Relaxed structures from a DFT study of Ti(OiPr)4 adsorbed on amorphous InGaZnO4 with 6.9 OH per nm²

They can include metastable forms and reference structures, such as a clean host or a free molecule. Learned potentials proposed many of the starting structures, and made any amorphous part.

A slab (C12Ga24H56In24O114TiZn24), relaxed in r2SCAN+rVV10 with the first 98 atoms held:
255
Lattice="15.4868 0 0 -0.1021 15.0352 0 0 0 36" pbc="T T F"
H 13.029 4.179 5.038
H 4.184 5.554 5
H 5.234 11.696 5.038
H 11.877 13.072 5
O 13.683 4.069 5.732
H 7.177 4.803 5.737
O 5.889 11.587 5.732
H 14.87 12.321 5.737
O 4.207 5.426 5.95
O 11.899 12.943 5.95
O 13.053 0.759 6.05
O 5.259 8.277 6.05
H 0.749 6.621 6.134
H 8.441 14.139 6.134
O 7.815 4.482 6.381
O 0.02 12 6.381
H 9.416 5.014 6.561
H 1.622 12.531 6.561
Zn 7.619 2.545 6.902
Zn 15.311 10.063 6.902
O 5.814 2.281 7.016
Zn 14.177 5.475 7.03
O 0.263 6.619 6.963
O 13.507 9.799 7.016
Zn 6.383 12.993 7.03
O 7.955 14.137 6.963
In 13.474 2.422 7.124
Zn 4.81 3.884 7.088
Ga 4.793 6.894 7.071
In 5.679 9.94 7.124
Zn 12.502 11.401 7.088
Ga 12.486 14.412 7.071
O 10.194 4.968 7.162
O 2.399 12.485 7.162
O 9.234 1.816 7.442
O 1.44 9.334 7.442
O 5.685 5.521 8.051
O 12.799 6.346 8.114
O 13.377 13.039 8.051
O 5.005 13.863 8.114
O 3.44 1.095 8.243
Ga 9.948 3.357 8.173
Zn 7.566 5.383 8.236
O 11.132 8.613 8.243
Ga 2.154 10.875 8.173
Zn 15.258 12.901 8.236
O 14.334 3.949 8.269
O 6.54 11.467 8.269
O 11.721 3.012 8.376
O 3.424 4.023 8.447
H 2.582 4.517 8.396
In 10.544 6.698 8.402
O 3.55 7.158 8.45
O 3.927 10.53 8.376
O 11.116 11.54 8.447
H 10.275 12.035 8.396
In 2.75 14.216 8.402
O 11.243 14.675 8.45
In 5.529 0.868 8.578
In 1.426 7.387 8.645
In 13.221 8.385 8.578
In 9.118 14.905 8.645
O 13.867 1.059 8.787
O 6.073 8.577 8.787
O 8.496 6.919 8.881
O 0.701 14.437 8.881
O 8.463 3.826 9.243
O 0.668 11.343 9.243
O 7.379 0.467 9.582
In 12.734 4.636 9.6
O 1.461 5.46 9.619
O 15.071 7.985 9.582
In 4.939 12.153 9.6
O 9.153 12.978 9.619
Ga 15.463 0.855 9.681
O 1.015 2.371 9.734
Zn 0.083 4.048 9.749
Ga 7.668 8.373 9.681
O 8.707 9.889 9.734
Zn 7.775 11.566 9.749
In 12.019 1.399 9.783
In 4.501 5.53 9.838
In 4.225 8.917 9.783
In 12.194 13.047 9.838
In 3.087 2.375 9.89
In 10.779 9.893 9.89
O 10.985 5.633 10.12
O 3.19 13.151 10.12
O 5.166 2.21 10.183
O 12.858 9.728 10.183
O 9.916 1.225 10.385
Zn 8.12 2.108 10.381
O 2.121 8.743 10.385
Zn 0.326 9.626 10.381
Zn 7.973 4.783 10.968
O 14.294 5.046 10.964
Zn 0.179 12.3 10.968
O 6.499 12.564 10.964
O 6.314 5.734 10.877
O 14.005 13.259 10.875
O 12.476 3 10.972
O 4.692 10.522 10.971
O 2.757 0.633 11.135
O 10.43 8.137 11.105
O 3.535 4.282 11.212
O 11.229 11.8 11.203
Zn 14.95 6.875 11.295
Zn 7.145 14.383 11.275
Ga 1.908 5.076 11.436
O 4.293 7.418 11.43
Ga 9.604 12.589 11.43
O 15.108 0.841 11.525
O 7.304 8.374 11.521
O 11.976 14.937 11.465
O 7.446 2.977 11.898
Ga 10.597 6.361 11.863
O 15.14 10.499 11.903
Ga 2.82 13.882 11.878
Ga 10.353 0.495 12.053
Ga 6.085 7.107 12.08
Ga 2.571 8.002 12.095
Ga 13.779 14.622 12.089
O 0.907 3.707 12.191
O 1.341 6.644 12.213
O 8.625 11.226 12.213
O 9.046 14.158 12.218
In 5.431 2.292 12.287
O 9.217 5.14 12.321
In 13.108 9.836 12.274
O 1.422 12.676 12.322
In 9.153 9.13 12.439
In 1.458 1.619 12.46
In 13.255 3.886 12.603
In 5.461 11.4 12.606
O 6.327 0.356 12.687
O 13.951 7.883 12.661
O 12.035 5.624 12.883
O 4.282 13.175 12.902
O 10.148 1.886 13.203
Zn 8.907 3.348 13.163
O 2.414 9.469 13.188
Zn 1.128 10.878 13.153
O 9.784 7.335 13.449
O 3.515 2.233 13.539
O 11.191 9.775 13.5
O 1.979 14.854 13.467
Ga 13.341 6.575 13.767
O 6.67 6.934 13.82
O 13.139 11.42 13.754
Ga 5.644 14.068 13.805
O 5.53 3.789 13.858
O 14.269 14.461 13.854
O 13.016 2.345 14.024
Ga 0.56 4.093 13.994
O 14.462 5.044 14.017
O 5.267 9.875 14.046
Ga 8.315 11.61 14.018
O 6.693 12.495 14.012
H 8.329 0.117 14.206
Zn 8.506 6.074 14.193
H 13.989 11.572 14.218
Zn 0.657 13.642 14.197
H 6.389 3.908 14.321
O 0.634 2.274 14.425
O 3.704 7.37 14.376
O 8.392 9.788 14.451
Ga 11.354 1.821 14.609
O 2.17 4.711 14.561
Ga 3.64 9.209 14.553
O 9.919 12.328 14.588
Zn 14.509 1.344 14.749
O 8.12 4.218 14.747
Zn 6.764 8.851 14.734
Ga 11.513 11.234 14.732
O 0.284 11.775 14.699
Ga 3.854 3.695 14.762
O 11.287 15.006 14.785
In 2.911 0.749 15.095
In 10.524 8.317 15.09
O 8.235 14.805 15.108
Zn 5.434 6.428 15.206
O 12.493 7.298 15.276
Zn 12.98 14.075 15.279
O 4.774 14.806 15.298
Ga 9.856 14.022 15.415
H 8.62 3.93 15.525
Ga 2.718 6.227 15.47
H 0.599 11.523 15.574
H 5.476 0.294 15.845
O 10.601 2.851 15.896
O 4.234 5.178 15.935
H 13.074 7.759 15.893
O 9.165 6.998 16.006
O 12.2 12.526 16.032
O 1.391 14.534 16.027
O 2.933 9.724 16.147
O 3.659 2.391 16.192
H 11.205 3.528 16.216
O 11.228 9.948 16.16
O 6.3 7.83 16.334
O 14.127 0.325 16.373
O 1.522 7.032 16.524
H 0.668 14.93 16.535
H 8.448 7.345 16.554
H 3.397 10.46 16.554
H 14.04 10.734 16.566
H 1.808 7.947 16.664
H 3.344 2.74 17.03
H 5.76 8.235 17.018
H 10.822 10.296 16.99
H 7.4 13.642 17.041
H 13.65 0.683 17.128
O 10.123 13.647 17.214
H 8.739 0.895 17.328
H 14.741 8.559 17.547
H 0.882 10.544 17.497
H 0.241 12.202 17.633
C 14.21 10.657 17.652
H 13.01 8.878 17.858
Ti 11.81 12.5 17.868
C 0.12 11.169 17.972
H 8.014 12.242 17.955
C 7.848 13.321 17.986
C 14.03 9.205 18.072
C 9.166 14.036 18.223
C 9.147 0.512 18.266
O 13.254 11.47 18.291
H 10.128 0.962 18.425
H 9.949 8.626 18.361
O 10.536 11.24 18.433
H 7.144 13.542 18.791
O 12.226 13.92 18.945
H 14.851 14.165 18.86
H 8.487 0.816 19.081
H 14.206 9.094 19.145
H 8.625 9.546 19.099
H 0.287 11.147 19.052
H 9.589 13.69 19.172
C 9.642 9.177 19.253
H 14.284 0.689 19.385
C 10.58 10.34 19.534
H 11.609 9.964 19.631
C 14.376 14.692 19.689
H 9.636 8.476 20.089
C 13.078 14.007 20.078
H 13.311 12.988 20.419
H 15.068 14.713 20.534
H 9.192 11.485 20.718
H 12.205 0.732 20.84
C 10.204 11.083 20.805
H 10.892 11.914 20.977
C 12.342 14.756 21.176
H 11.408 14.252 21.43
H 10.244 10.421 21.671
H 12.955 14.824 22.077

A slab (C12Ga24H56In24O114TiZn24), relaxed in r2SCAN+rVV10 with the first 98 atoms held:
255
Lattice="15.4868 0 0 -0.1021 15.0352 0 0 0 36" pbc="T T F"
H 13.029 4.179 5.038
H 4.184 5.554 5
H 5.234 11.696 5.038
H 11.877 13.072 5
O 13.683 4.069 5.732
H 7.177 4.803 5.737
O 5.889 11.587 5.732
H 14.87 12.321 5.737
O 4.207 5.426 5.95
O 11.899 12.943 5.95
O 13.053 0.759 6.05
O 5.259 8.277 6.05
H 0.749 6.621 6.134
H 8.441 14.139 6.134
O 7.815 4.482 6.381
O 0.02 12 6.381
H 9.416 5.014 6.561
H 1.622 12.531 6.561
Zn 7.619 2.545 6.902
Zn 15.311 10.063 6.902
O 5.814 2.281 7.016
Zn 14.177 5.475 7.03
O 0.263 6.619 6.963
O 13.507 9.799 7.016
Zn 6.383 12.993 7.03
O 7.955 14.137 6.963
In 13.474 2.422 7.124
Zn 4.81 3.884 7.088
Ga 4.793 6.894 7.071
In 5.679 9.94 7.124
Zn 12.502 11.401 7.088
Ga 12.486 14.412 7.071
O 10.194 4.968 7.162
O 2.399 12.485 7.162
O 9.234 1.816 7.442
O 1.44 9.334 7.442
O 5.685 5.521 8.051
O 12.799 6.346 8.114
O 13.377 13.039 8.051
O 5.005 13.863 8.114
O 3.44 1.095 8.243
Ga 9.948 3.357 8.173
Zn 7.566 5.383 8.236
O 11.132 8.613 8.243
Ga 2.154 10.875 8.173
Zn 15.258 12.901 8.236
O 14.334 3.949 8.269
O 6.54 11.467 8.269
O 11.721 3.012 8.376
O 3.424 4.023 8.447
H 2.582 4.517 8.396
In 10.544 6.698 8.402
O 3.55 7.158 8.45
O 3.927 10.53 8.376
O 11.116 11.54 8.447
H 10.275 12.035 8.396
In 2.75 14.216 8.402
O 11.243 14.675 8.45
In 5.529 0.868 8.578
In 1.426 7.387 8.645
In 13.221 8.385 8.578
In 9.118 14.905 8.645
O 13.867 1.059 8.787
O 6.073 8.577 8.787
O 8.496 6.919 8.881
O 0.701 14.437 8.881
O 8.463 3.826 9.243
O 0.668 11.343 9.243
O 7.379 0.467 9.582
In 12.734 4.636 9.6
O 1.461 5.46 9.619
O 15.071 7.985 9.582
In 4.939 12.153 9.6
O 9.153 12.978 9.619
Ga 15.463 0.855 9.681
O 1.015 2.371 9.734
Zn 0.083 4.048 9.749
Ga 7.668 8.373 9.681
O 8.707 9.889 9.734
Zn 7.775 11.566 9.749
In 12.019 1.399 9.783
In 4.501 5.53 9.838
In 4.225 8.917 9.783
In 12.194 13.047 9.838
In 3.087 2.375 9.89
In 10.779 9.893 9.89
O 10.985 5.633 10.12
O 3.19 13.151 10.12
O 5.166 2.21 10.183
O 12.858 9.728 10.183
O 9.916 1.225 10.385
Zn 8.12 2.108 10.381
O 2.121 8.743 10.385
Zn 0.326 9.626 10.381
Zn 7.973 4.783 10.968
O 14.294 5.046 10.964
Zn 0.179 12.3 10.968
O 6.499 12.564 10.964
O 6.314 5.735 10.876
O 14.003 13.257 10.879
O 12.476 3.001 10.971
O 4.693 10.521 10.971
O 2.757 0.632 11.132
O 10.429 8.138 11.104
O 3.535 4.282 11.211
O 11.231 11.8 11.203
Zn 14.949 6.876 11.295
Zn 7.145 14.383 11.278
Ga 1.907 5.076 11.436
O 4.293 7.418 11.43
Ga 9.604 12.588 11.43
O 15.108 0.837 11.527
O 7.304 8.375 11.521
O 11.974 14.935 11.467
O 7.449 2.976 11.899
Ga 10.599 6.361 11.862
O 15.137 10.5 11.903
Ga 2.82 13.882 11.877
Ga 10.348 0.49 12.05
Ga 6.085 7.107 12.079
Ga 2.571 8.001 12.093
Ga 13.777 14.619 12.094
O 0.907 3.707 12.192
O 1.341 6.644 12.214
O 8.628 11.228 12.216
O 9.043 14.154 12.22
In 5.433 2.292 12.287
O 9.22 5.136 12.32
In 13.105 9.841 12.278
O 1.422 12.675 12.32
In 9.154 9.132 12.44
In 1.46 1.619 12.457
In 13.262 3.885 12.599
In 5.463 11.399 12.607
O 6.326 0.356 12.69
O 13.951 7.884 12.661
O 12.038 5.622 12.88
O 4.279 13.172 12.9
O 10.146 1.874 13.205
Zn 8.912 3.345 13.165
O 2.413 9.466 13.187
Zn 1.129 10.877 13.151
O 9.786 7.335 13.445
O 3.516 2.235 13.537
O 11.194 9.777 13.5
O 1.979 14.855 13.464
Ga 13.344 6.572 13.763
O 6.671 6.936 13.819
O 13.142 11.417 13.781
Ga 5.638 14.066 13.803
O 5.53 3.791 13.855
O 14.265 14.45 13.861
O 13.029 2.332 14.007
Ga 0.563 4.092 13.997
O 14.464 5.042 14.018
Ga 8.318 11.616 14.022
O 6.694 12.499 14.008
O 5.266 9.879 14.053
Zn 8.506 6.072 14.186
H 13.996 11.57 14.237
Zn 0.661 13.641 14.195
H 8.351 0.091 14.269
H 6.389 3.909 14.318
O 0.641 2.272 14.426
O 3.71 7.374 14.386
O 8.393 9.791 14.45
Ga 11.365 1.826 14.599
O 2.172 4.713 14.564
Ga 3.636 9.213 14.555
O 9.923 12.322 14.603
Zn 14.518 1.333 14.739
O 8.111 4.218 14.743
Zn 6.766 8.854 14.732
Ga 11.514 11.229 14.747
O 0.293 11.774 14.701
Ga 3.856 3.696 14.761
O 11.303 15.021 14.834
In 2.909 0.752 15.093
In 10.529 8.307 15.087
Zn 5.44 6.428 15.208
O 8.266 14.782 15.172
O 12.497 7.289 15.275
Zn 12.988 14.069 15.308
O 4.77 14.806 15.296
H 8.618 3.939 15.518
Ga 2.725 6.227 15.475
Ga 9.892 14.002 15.462
H 0.627 11.525 15.569
H 5.474 0.288 15.845
O 10.623 2.935 15.828
O 4.239 5.176 15.936
H 13.079 7.76 15.883
O 9.166 6.989 15.999
O 1.391 14.537 16.026
H 11.241 3.608 16.131
O 2.909 9.751 16.133
O 12.148 12.547 16.066
O 3.66 2.392 16.191
O 11.242 9.931 16.16
O 6.321 7.822 16.333
O 14.15 0.327 16.379
O 1.537 7.036 16.536
H 8.435 7.334 16.53
H 14.068 10.827 16.523
H 0.664 14.938 16.524
H 3.408 10.45 16.564
H 1.823 7.951 16.67
H 3.343 2.743 17.028
H 5.803 8.221 17.037
H 10.827 10.283 16.987
H 13.683 0.711 17.127
O 10.065 13.66 17.283
H 9.845 1.301 17.437
H 14.899 8.658 17.406
H 0.914 10.727 17.492
C 14.236 10.712 17.605
H 0.176 12.343 17.65
H 8.176 14.426 17.559
H 13.152 8.855 17.721
Ti 11.769 12.467 17.913
C 14.149 9.234 17.957
C 0.107 11.298 17.964
C 9.115 14.376 18.122
H 9.404 8.776 18.268
O 13.225 11.433 18.27
C 9.719 0.75 18.37
O 10.538 11.153 18.437
H 14.795 14.451 18.791
H 10.678 0.712 18.891
H 9.005 1.301 18.988
H 14.325 9.083 19.025
H 0.255 11.256 19.046
O 12.232 13.82 19.05
H 11.584 9.559 19.191
H 8.531 12.599 19.203
C 9.466 9.192 19.276
C 10.664 10.118 19.408
C 8.864 13.615 19.408
H 14.039 0.796 19.512
H 8.543 9.739 19.48
C 14.316 14.821 19.698
H 9.543 8.36 19.979
H 9.772 13.57 20.011
H 8.095 14.133 19.985
C 13.175 13.905 20.109
H 13.582 12.899 20.289
H 15.066 14.881 20.489
C 10.781 10.71 20.802
H 11.65 11.368 20.863
H 9.886 11.284 21.049
H 12.147 0.358 21.183
C 12.468 14.402 21.359
H 10.903 9.919 21.545
H 11.657 13.728 21.64
H 13.167 14.467 22.195

A slab (C12Ga24H56In24O114TiZn24), relaxed in r2SCAN+rVV10 with the first 98 atoms held:
255
Lattice="15.4868 0 0 -0.1021 15.0352 0 0 0 36" pbc="T T F"
H 13.029 4.179 5.038
H 4.184 5.554 5
H 5.234 11.696 5.038
H 11.877 13.072 5
O 13.683 4.069 5.732
H 7.177 4.803 5.737
O 5.889 11.587 5.732
H 14.87 12.321 5.737
O 4.207 5.426 5.95
O 11.899 12.943 5.95
O 13.053 0.759 6.05
O 5.259 8.277 6.05
H 0.749 6.621 6.134
H 8.441 14.139 6.134
O 7.815 4.482 6.381
O 0.02 12 6.381
H 9.416 5.014 6.561
H 1.622 12.531 6.561
Zn 7.619 2.545 6.902
Zn 15.311 10.063 6.902
O 5.814 2.281 7.016
Zn 14.177 5.475 7.03
O 0.263 6.619 6.963
O 13.507 9.799 7.016
Zn 6.383 12.993 7.03
O 7.955 14.137 6.963
In 13.474 2.422 7.124
Zn 4.81 3.884 7.088
Ga 4.793 6.894 7.071
In 5.679 9.94 7.124
Zn 12.502 11.401 7.088
Ga 12.486 14.412 7.071
O 10.194 4.968 7.162
O 2.399 12.485 7.162
O 9.234 1.816 7.442
O 1.44 9.334 7.442
O 5.685 5.521 8.051
O 12.799 6.346 8.114
O 13.377 13.039 8.051
O 5.005 13.863 8.114
O 3.44 1.095 8.243
Ga 9.948 3.357 8.173
Zn 7.566 5.383 8.236
O 11.132 8.613 8.243
Ga 2.154 10.875 8.173
Zn 15.258 12.901 8.236
O 14.334 3.949 8.269
O 6.54 11.467 8.269
O 11.721 3.012 8.376
O 3.424 4.023 8.447
H 2.582 4.517 8.396
In 10.544 6.698 8.402
O 3.55 7.158 8.45
O 3.927 10.53 8.376
O 11.116 11.54 8.447
H 10.275 12.035 8.396
In 2.75 14.216 8.402
O 11.243 14.675 8.45
In 5.529 0.868 8.578
In 1.426 7.387 8.645
In 13.221 8.385 8.578
In 9.118 14.905 8.645
O 13.867 1.059 8.787
O 6.073 8.577 8.787
O 8.496 6.919 8.881
O 0.701 14.437 8.881
O 8.463 3.826 9.243
O 0.668 11.343 9.243
O 7.379 0.467 9.582
In 12.734 4.636 9.6
O 1.461 5.46 9.619
O 15.071 7.985 9.582
In 4.939 12.153 9.6
O 9.153 12.978 9.619
Ga 15.463 0.855 9.681
O 1.015 2.371 9.734
Zn 0.083 4.048 9.749
Ga 7.668 8.373 9.681
O 8.707 9.889 9.734
Zn 7.775 11.566 9.749
In 12.019 1.399 9.783
In 4.501 5.53 9.838
In 4.225 8.917 9.783
In 12.194 13.047 9.838
In 3.087 2.375 9.89
In 10.779 9.893 9.89
O 10.985 5.633 10.12
O 3.19 13.151 10.12
O 5.166 2.21 10.183
O 12.858 9.728 10.183
O 9.916 1.225 10.385
Zn 8.12 2.108 10.381
O 2.121 8.743 10.385
Zn 0.326 9.626 10.381
Zn 7.973 4.783 10.968
O 14.294 5.046 10.964
Zn 0.179 12.3 10.968
O 6.499 12.564 10.964
O 6.302 5.689 10.92
O 4.762 10.511 10.95
O 14.009 13.274 10.861
O 12.455 3.015 10.98
O 2.719 0.636 11.096
O 3.534 4.277 11.211
Zn 14.998 6.875 11.246
O 11.245 11.784 11.209
O 10.458 8.161 11.282
Zn 7.166 14.38 11.294
Ga 1.913 5.084 11.432
O 4.306 7.402 11.37
Ga 9.616 12.58 11.426
O 11.984 14.937 11.432
O 15.081 0.879 11.519
O 7.373 8.293 11.55
Ga 10.671 6.375 11.849
Ga 2.772 13.921 11.848
O 7.493 3.007 11.903
O 15.087 10.536 11.867
Ga 10.37 0.474 12.09
Ga 6.054 7.104 12.076
Ga 13.78 14.628 12.076
O 0.897 3.708 12.18
O 1.318 6.646 12.184
Ga 2.595 7.996 12.188
O 8.651 11.223 12.217
O 9.049 14.145 12.223
In 5.441 2.322 12.26
O 9.235 5.231 12.303
In 13.086 9.856 12.271
O 1.366 12.758 12.336
In 1.443 1.641 12.421
O 6.296 0.403 12.64
In 13.28 3.88 12.597
O 13.977 7.91 12.578
In 9.169 9.121 12.646
In 5.381 11.499 12.589
O 12.061 5.656 12.918
O 4.211 13.243 12.873
O 2.333 9.627 13.048
Zn 8.964 3.353 13.135
O 10.234 1.956 13.167
Zn 1.02 10.948 13.155
O 3.513 2.302 13.486
O 1.985 14.925 13.464
O 11.186 9.738 13.636
Ga 13.47 6.578 13.689
O 9.751 7.374 13.803
O 13.162 11.428 13.77
Ga 5.522 14.178 13.761
O 14.345 14.495 13.826
O 5.601 3.72 13.868
Zn 8.396 6.079 13.921
O 6.605 6.967 13.859
Ga 0.618 4.114 13.989
O 14.507 5.03 13.993
O 3.46 7.541 14.007
Ga 8.201 11.712 13.966
O 6.642 12.673 13.981
O 13.063 2.39 14.069
O 5.034 10.099 14.055
H 14.021 11.523 14.237
Zn 0.711 13.671 14.205
H 6.461 3.908 14.293
O 8.033 9.904 14.392
O 11.366 14.893 14.39
Ga 11.435 1.699 14.55
O 0.702 2.3 14.466
O 2.229 4.774 14.481
Ga 3.438 9.351 14.507
Zn 6.427 8.931 14.622
Zn 14.565 1.355 14.738
Ga 3.891 3.769 14.679
O 8.161 4.284 14.693
O 0.258 11.822 14.749
O 9.814 12.183 14.676
Ga 11.568 11.22 14.803
In 2.816 0.909 15.086
Zn 13.108 13.97 15.2
Ga 2.83 6.356 15.27
O 12.875 7.376 15.26
In 10.87 8.204 15.319
O 4.69 14.935 15.26
H 8.582 4.121 15.544
H 0.69 11.497 15.549
Ga 10.392 13.74 15.501
Zn 5.826 6.375 15.573
H 13.481 8.045 15.603
H 5.384 0.406 15.828
O 4.31 5.3 15.762
H 8.579 9.358 15.777
O 2.523 9.864 15.993
O 11.923 12.726 15.957
O 1.375 14.622 16.024
O 10.665 2.291 16.09
O 3.65 2.529 16.175
O 5.458 8.21 16.156
O 11.846 9.922 16.199
O 14.077 0.339 16.338
O 9.1 8.766 16.394
O 1.684 7.038 16.461
H 1.802 8 16.498
H 11.25 2.853 16.605
O 9.216 14.561 16.567
H 0.649 14.956 16.567
H 9.575 0.455 16.653
H 12.083 5.708 16.739
H 3.124 10.137 16.692
H 3.223 2.94 16.932
H 13.55 0.735 17.036
O 7.362 6.056 17.044
O 10.371 6.779 16.976
H 5.911 8.347 17.005
H 7.056 10.354 17.048
H 6.083 4.455 17.142
H 11.635 10.259 17.075
C 11.467 6.061 17.573
Ti 8.565 7.424 17.682
H 8.277 3.594 17.816
H 10.338 4.233 17.773
C 6.673 5.045 17.853
H 12.642 7.862 17.851
C 7.101 10.084 18.116
O 7.294 8.678 18.206
H 4.989 6.334 18.28
H 4.958 9.851 18.308
H 9.198 10.55 18.305
C 11.013 4.85 18.364
C 12.302 7 18.427
C 7.649 4.117 18.539
H 11.886 4.249 18.637
H 5.548 11.492 18.63
H 8.123 11.921 18.595
C 5.72 5.727 18.816
H 13.186 6.486 18.811
C 5.767 10.431 18.758
C 8.249 10.848 18.753
H 7.092 3.362 19.098
H 8.287 4.661 19.235
H 10.5 5.142 19.28
H 11.709 7.357 19.27
H 5.175 4.976 19.391
O 9.053 7.101 19.394
H 6.266 6.369 19.509
H 5.795 10.205 19.826
H 8.284 10.657 19.828
H 10.186 9.251 20.41
H 7.875 8.262 20.578
C 8.774 7.635 20.678
C 9.937 8.491 21.151
H 7.648 5.893 21.308
H 10.82 7.873 21.326
C 8.496 6.492 21.64
H 9.372 5.842 21.713
H 9.68 8.993 22.086
H 8.274 6.882 22.634

The free adsorbate (C12H28O4Ti), relaxed in r2SCAN+rVV10:
45
C12H28O4Ti
Ti 0.218 -0.121 -0.521
C -2.219 3.183 -1.076
C -2.145 1.683 -0.853
C -3.07 0.91 -1.777
O -0.806 1.263 -1.069
H -1.532 3.704 -0.408
H -1.942 3.419 -2.105
H -3.23 3.551 -0.891
H -2.417 1.462 0.19
H -2.805 1.108 -2.818
H -2.979 -0.161 -1.593
H -4.109 1.205 -1.619
C -1.042 -1.816 2.408
C -1.253 -2.389 1.017
C -2.702 -2.765 0.761
O -0.848 -1.456 0.041
H -0.001 -1.519 2.546
H -1.671 -0.932 2.544
H -1.304 -2.549 3.173
H -0.625 -3.285 0.899
H -2.822 -3.155 -0.25
H -3.035 -3.526 1.47
H -3.339 -1.885 0.87
C 0.422 2.067 2.365
C 1.63 1.532 1.615
C 2.245 2.576 0.697
O 1.259 0.394 0.861
H 0.698 2.916 2.993
H -0.338 2.396 1.652
H -0.009 1.291 2.999
H 2.385 1.199 2.34
H 1.503 2.909 -0.033
H 3.096 2.157 0.158
H 2.587 3.442 1.268
C 2.181 -2.773 -1.168
C 2.363 -1.549 -2.053
C 3.664 -0.82 -1.761
O 1.276 -0.658 -1.893
H 2.98 -3.497 -1.334
H 1.224 -3.254 -1.374
H 2.201 -2.479 -0.114
H 2.357 -1.866 -3.105
H 4.522 -1.472 -1.938
H 3.757 0.06 -2.397
H 3.679 -0.498 -0.717
